Relaxed structures: Cs2MgPbTe4

In Cs2MgPbTe4, every Te atom was replaced by S or Se. Each began in the structure of Cs2MgPbTe4, and the atoms and the lattice relaxed within its symmetry.

Cs2MgPbTe4 (I-42m), relaxed in HSE06 (our DFT code):
{"group": "I-42m", "cell": {"a": 9.31, "c": 7.578}, "sites": [["Cs", "4c", 0, 0.5, 0], ["Mg", "2a", 0, 0, 0], ["Pb", "2b", 0, 0, 0.5], ["Te", "8i", 0.1624, 0.1624, 0.7489]]}

Cs2MgPbTe4 (I-42m), relaxed in LDA+SOC (our DFT code):
{"group": "I-42m", "cell": {"a": 8.88, "c": 7.336}, "sites": [["Cs", "4c", 0, 0.5, 0], ["Mg", "2a", 0, 0, 0], ["Pb", "2b", 0, 0, 0.5], ["Te", "8i", 0.1725, 0.1725, 0.7528]]}

Cs2MgPbTe4 (I-42m), relaxed in r2SCAN+rVV10 (our DFT code):
{"group": "I-42m", "cell": {"a": 9.138, "c": 7.495}, "sites": [["Cs", "4c", 0, 0.5, 0], ["Mg", "2a", 0, 0, 0], ["Pb", "2b", 0, 0, 0.5], ["Te", "8i", 0.1673, 0.1673, 0.7511]]}

Cs2MgPbTe4 (I-42m), relaxed in MS-B86bl (VASP):
{"group": "I-42m", "cell": {"a": 9.561, "c": 7.72}, "sites": [["Cs", "4c", 0, 0.5, 0], ["Mg", "2a", 0, 0, 0], ["Pb", "2b", 0, 0, 0.5], ["Te", "8i", 0.1584, 0.1584, 0.7484]]}

Cs2MgPbTe4 (I-42m), relaxed in PBEsol+D3 (SIESTA):
{"group": "I-42m", "cell": {"a": 8.897, "c": 7.408}, "sites": [["Cs", "4c", 0, 0.5, 0], ["Mg", "2a", 0, 0, 0], ["Pb", "2b", 0, 0, 0.5], ["Te", "8i", 0.1751, 0.1751, 0.7526]]}

Cs2MgPbS4 (I-42m), relaxed in PBEsol (VASP):
{"group": "I-42m", "cell": {"a": 8.264, "c": 6.885}, "sites": [["Cs", "4c", 0, 0.5, 0], ["Mg", "2a", 0, 0, 0], ["Pb", "2b", 0, 0, 0.5], ["S", "8i", 0.1571, 0.1571, 0.7498]]}

Cs2MgPbS4 (I-42m), relaxed in r2SCAN (our DFT code):
{"group": "I-42m", "cell": {"a": 8.423, "c": 6.946}, "sites": [["Cs", "4c", 0, 0.5, 0], ["Mg", "2a", 0, 0, 0], ["Pb", "2b", 0, 0, 0.5], ["S", "8i", 0.1537, 0.1537, 0.7499]]}

Cs2MgPbS4 (I-42m), relaxed in LDA+SOC (our DFT code):
{"group": "I-42m", "cell": {"a": 8.095, "c": 6.79}, "sites": [["Cs", "4c", 0, 0.5, 0], ["Mg", "2a", 0, 0, 0], ["Pb", "2b", 0, 0, 0.5], ["S", "8i", 0.1596, 0.1596, 0.7505]]}

Cs2MgPbS4 (I-42m), relaxed in r2SCAN+rVV10 (our DFT code):
{"group": "I-42m", "cell": {"a": 8.305, "c": 6.906}, "sites": [["Cs", "4c", 0, 0.5, 0], ["Mg", "2a", 0, 0, 0], ["Pb", "2b", 0, 0, 0.5], ["S", "8i", 0.1561, 0.1561, 0.7502]]}

Cs2MgPbS4 (I-42m), relaxed in MS-B86bl (VASP):
{"group": "I-42m", "cell": {"a": 8.69, "c": 7.043}, "sites": [["Cs", "4c", 0, 0.5, 0], ["Mg", "2a", 0, 0, 0], ["Pb", "2b", 0, 0, 0.5], ["S", "8i", 0.1488, 0.1488, 0.7488]]}

Cs2MgPbS4 (I-42m), relaxed in PBEsol+D3 (SIESTA):
{"group": "I-42m", "cell": {"a": 8.151, "c": 6.872}, "sites": [["Cs", "4c", 0, 0.5, 0], ["Mg", "2a", 0, 0, 0], ["Pb", "2b", 0, 0, 0.5], ["S", "8i", 0.1617, 0.1617, 0.7515]]}

Cs2MgPbSe4 (I-42m), relaxed in PBEsol (VASP):
{"group": "I-42m", "cell": {"a": 8.558, "c": 7.095}, "sites": [["Cs", "4c", 0, 0.5, 0], ["Mg", "2a", 0, 0, 0], ["Pb", "2b", 0, 0, 0.5], ["Se", "8i", 0.1623, 0.1623, 0.7504]]}

Cs2MgPbSe4 (I-42m), relaxed in r2SCAN (our DFT code):
{"group": "I-42m", "cell": {"a": 8.731, "c": 7.163}, "sites": [["Cs", "4c", 0, 0.5, 0], ["Mg", "2a", 0, 0, 0], ["Pb", "2b", 0, 0, 0.5], ["Se", "8i", 0.1582, 0.1582, 0.7504]]}

Cs2MgPbSe4 (I-42m), relaxed in LDA+SOC (our DFT code):
{"group": "I-42m", "cell": {"a": 8.382, "c": 6.984}, "sites": [["Cs", "4c", 0, 0.5, 0], ["Mg", "2a", 0, 0, 0], ["Pb", "2b", 0, 0, 0.5], ["Se", "8i", 0.1648, 0.1648, 0.7511]]}

Cs2MgPbSe4 (I-42m), relaxed in r2SCAN+rVV10 (our DFT code):
{"group": "I-42m", "cell": {"a": 8.601, "c": 7.113}, "sites": [["Cs", "4c", 0, 0.5, 0], ["Mg", "2a", 0, 0, 0], ["Pb", "2b", 0, 0, 0.5], ["Se", "8i", 0.1609, 0.1609, 0.7507]]}

Cs2MgPbSe4 (I-42m), relaxed in MS-B86bl (VASP):
{"group": "I-42m", "cell": {"a": 9.008, "c": 7.285}, "sites": [["Cs", "4c", 0, 0.5, 0], ["Mg", "2a", 0, 0, 0], ["Pb", "2b", 0, 0, 0.5], ["Se", "8i", 0.1531, 0.1531, 0.7491]]}

Cs2MgPbSe4 (I-42m), relaxed in PBEsol+D3 (SIESTA):
{"group": "I-42m", "cell": {"a": 8.433, "c": 7.074}, "sites": [["Cs", "4c", 0, 0.5, 0], ["Mg", "2a", 0, 0, 0], ["Pb", "2b", 0, 0, 0.5], ["Se", "8i", 0.1673, 0.1673, 0.752]]}

Cs2MgPbSe4 (I-42m), held on the lattice of Cs2MgPbTe4, relaxed in HSE06 (our DFT code):
{"group": "I-42m", "cell": {"a": 9.31, "c": 7.577}, "sites": [["Cs", "4c", 0, 0.5, 0], ["Mg", "2a", 0, 0, 0], ["Pb", "2b", 0, 0, 0.5], ["Se", "8i", 0.1452, 0.1452, 0.7453]]}

Cs2MgPbSe4 (I-42m), held on the lattice of Cs2MgPbTe4, relaxed in PBEsol (VASP):
{"group": "I-42m", "cell": {"a": 9.059, "c": 7.447}, "sites": [["Cs", "4c", 0, 0.5, 0], ["Mg", "2a", 0, 0, 0], ["Pb", "2b", 0, 0, 0.5], ["Se", "8i", 0.1513, 0.1513, 0.7474]]}

Cs2MgPbSe4 (I-42m), held on the lattice of Cs2MgPbTe4, relaxed in r2SCAN (our DFT code):
{"group": "I-42m", "cell": {"a": 9.288, "c": 7.569}, "sites": [["Cs", "4c", 0, 0.5, 0], ["Mg", "2a", 0, 0, 0], ["Pb", "2b", 0, 0, 0.5], ["Se", "8i", 0.1468, 0.1468, 0.7471]]}

Cs2MgPbSe4 (I-42m), held on the lattice of Cs2MgPbTe4, relaxed in LDA+SOC (our DFT code):
{"group": "I-42m", "cell": {"a": 8.881, "c": 7.336}, "sites": [["Cs", "4c", 0, 0.5, 0], ["Mg", "2a", 0, 0, 0], ["Pb", "2b", 0, 0, 0.5], ["Se", "8i", 0.1536, 0.1536, 0.7479]]}

Cs2MgPbSe4 (I-42m), held on the lattice of Cs2MgPbTe4, relaxed in r2SCAN+rVV10 (our DFT code):
{"group": "I-42m", "cell": {"a": 9.138, "c": 7.496}, "sites": [["Cs", "4c", 0, 0.5, 0], ["Mg", "2a", 0, 0, 0], ["Pb", "2b", 0, 0, 0.5], ["Se", "8i", 0.1498, 0.1498, 0.7474]]}

Cs2MgPbSe4 (I-42m), held on the lattice of Cs2MgPbTe4, relaxed in MS-B86bl (VASP):
{"group": "I-42m", "cell": {"a": 9.562, "c": 7.72}, "sites": [["Cs", "4c", 0, 0.5, 0], ["Mg", "2a", 0, 0, 0], ["Pb", "2b", 0, 0, 0.5], ["Se", "8i", 0.1418, 0.1418, 0.746]]}

Cs2MgPbSe4 (I-42m), held on the lattice of Cs2MgPbTe4, relaxed in PBEsol+D3 (SIESTA):
{"group": "I-42m", "cell": {"a": 8.898, "c": 7.408}, "sites": [["Cs", "4c", 0, 0.5, 0], ["Mg", "2a", 0, 0, 0], ["Pb", "2b", 0, 0, 0.5], ["Se", "8i", 0.157, 0.157, 0.7489]]}
